Relaxed surfaces of MgHf3N4 (C2/m)

Miller indices refer to the conventional cell with roughly a = 10.5 Å, b = 3.2 Å, c = 5.5 Å, beta = 100.0°. A slab's termination, or an adsorbate's site, needn't be the most stable one. Unless it was free, the lattice is the bulk crystal's, which may come from another functional.

A (31-1) slab (15 Hf, 5 Mg and 20 N atoms), relaxed in r2SCAN:
40
Lattice="6.3442 0 0 -3.1566 6.3506 0 0 0 24.0223" pbc="T T F"
N 1.614 1.628 7.485
N 4.737 1.622 7.486
N -1.564 4.739 7.515
N 1.574 4.743 7.511
Mg 0.019 0.025 7.554
Hf 3.167 0.022 7.629
Hf 0.001 3.139 7.632
Hf 3.158 3.204 7.61
N 3.128 0.033 9.728
N 0.014 3.169 9.733
N 3.187 3.184 9.702
N -0.001 0.013 9.764
Hf 4.767 1.546 9.794
Mg 1.576 1.593 9.793
Hf -1.598 4.83 9.793
Hf 1.605 4.782 9.808
Hf 3.169 0.025 11.948
N 1.588 1.599 11.995
N 4.738 1.621 12.022
Hf 0.006 3.167 12.011
Mg 3.178 3.167 12.011
N -1.576 4.735 12.028
N 1.617 4.713 12
Hf 3.186 6.309 12.074
Hf 1.61 1.504 14.229
Hf 4.751 1.552 14.215
Mg -1.564 4.741 14.23
Hf 1.589 4.788 14.229
N -0.002 3.165 14.29
N 3.169 3.15 14.32
N -3.117 6.301 14.295
N 0.013 6.321 14.258
Hf 3.198 3.13 16.412
Hf 0.01 3.195 16.39
Hf 3.188 6.312 16.393
N 1.575 1.595 16.508
N 4.782 1.591 16.511
N -1.603 4.706 16.537
N 1.619 4.712 16.536
Mg -0.008 6.309 16.468

A (101) slab (15 Hf, 5 Mg and 20 N atoms), relaxed in r2SCAN:
40
Lattice="3.175 0 0 0 12.7206 0 0 0 24.0327" pbc="T T F"
Mg 0 3.157 7.535
N 1.588 7.924 7.5
N 1.588 11.125 7.472
N 1.588 1.502 7.552
N 1.588 4.831 7.569
Hf 0 12.701 7.607
Hf 0 6.348 7.662
Hf 0 9.527 7.656
N 0 6.341 9.734
N 0 9.497 9.722
N 0 12.714 9.736
Hf 1.588 1.617 9.822
N 0 3.164 9.756
Hf 1.588 4.683 9.805
Mg 1.588 7.927 9.789
Hf 1.588 11.12 9.821
Mg 0 0 12.016
N 1.588 1.562 12.012
Hf 0 6.36 12.016
N 1.588 7.939 11.97
Hf 0 9.522 11.956
N 1.588 11.159 12.021
Hf 0 3.199 12.076
N 1.588 4.782 12.062
Hf 1.588 1.601 14.211
Mg 1.588 4.794 14.243
Hf 1.588 8.037 14.228
Hf 1.588 11.104 14.21
N 0 0.006 14.297
N 0 3.223 14.311
N 0 6.379 14.298
N 0 9.556 14.276
Hf 0 0.019 16.426
Hf 0 3.194 16.376
Hf 0 6.373 16.37
N 1.588 4.797 16.533
N 1.588 7.89 16.464
Mg 0 9.563 16.498
N 1.588 11.218 16.481
N 1.588 1.596 16.561

A (201) slab (18 Hf, 6 Mg and 24 N atoms), relaxed in r2SCAN:
48
Lattice="3.175 0 0 0 16.5144 0 0 0 25.3589" pbc="T T F"
Mg 0 0.229 7.472
N 1.588 1.67 7.994
N 0 10.038 8.126
Hf 0 3.067 8.532
Hf 1.588 11.287 8.463
N 1.588 4.593 8.814
N 0 12.889 8.799
Hf 1.588 14.346 9.235
Hf 0 6.042 9.403
N 0 15.91 9.577
N 1.588 7.565 9.712
Hf 0 9.079 9.921
Hf 1.588 0.837 10.086
N 0 2.462 10.506
N 1.588 10.67 10.497
Mg 0 12.215 10.918
Mg 1.588 3.964 11.015
N 1.588 13.776 11.303
N 0 5.508 11.382
Hf 0 15.323 11.799
Hf 1.588 7.057 11.951
N 1.588 0.327 12.28
N 0 8.583 12.257
Hf 0 1.85 12.679
Hf 1.588 10.107 12.679
N 1.588 3.373 13.079
N 0 11.632 13.102
Hf 1.588 13.157 13.408
Hf 0 4.892 13.56
N 0 14.706 13.977
N 1.588 6.438 14.055
Mg 1.588 16.25 14.344
Mg 0 8 14.441
N 0 1.238 14.853
N 1.588 9.545 14.862
Hf 1.588 2.863 15.273
Hf 0 11.136 15.438
N 1.588 12.649 15.647
N 0 4.304 15.782
Hf 0 14.172 15.956
Hf 1.588 5.868 16.124
N 1.588 15.622 16.545
N 0 7.326 16.56
Hf 0 0.633 16.827
Hf 1.588 8.927 16.896
N 0 10.177 17.233
N 1.588 2.03 17.365
Mg 0 3.471 17.887
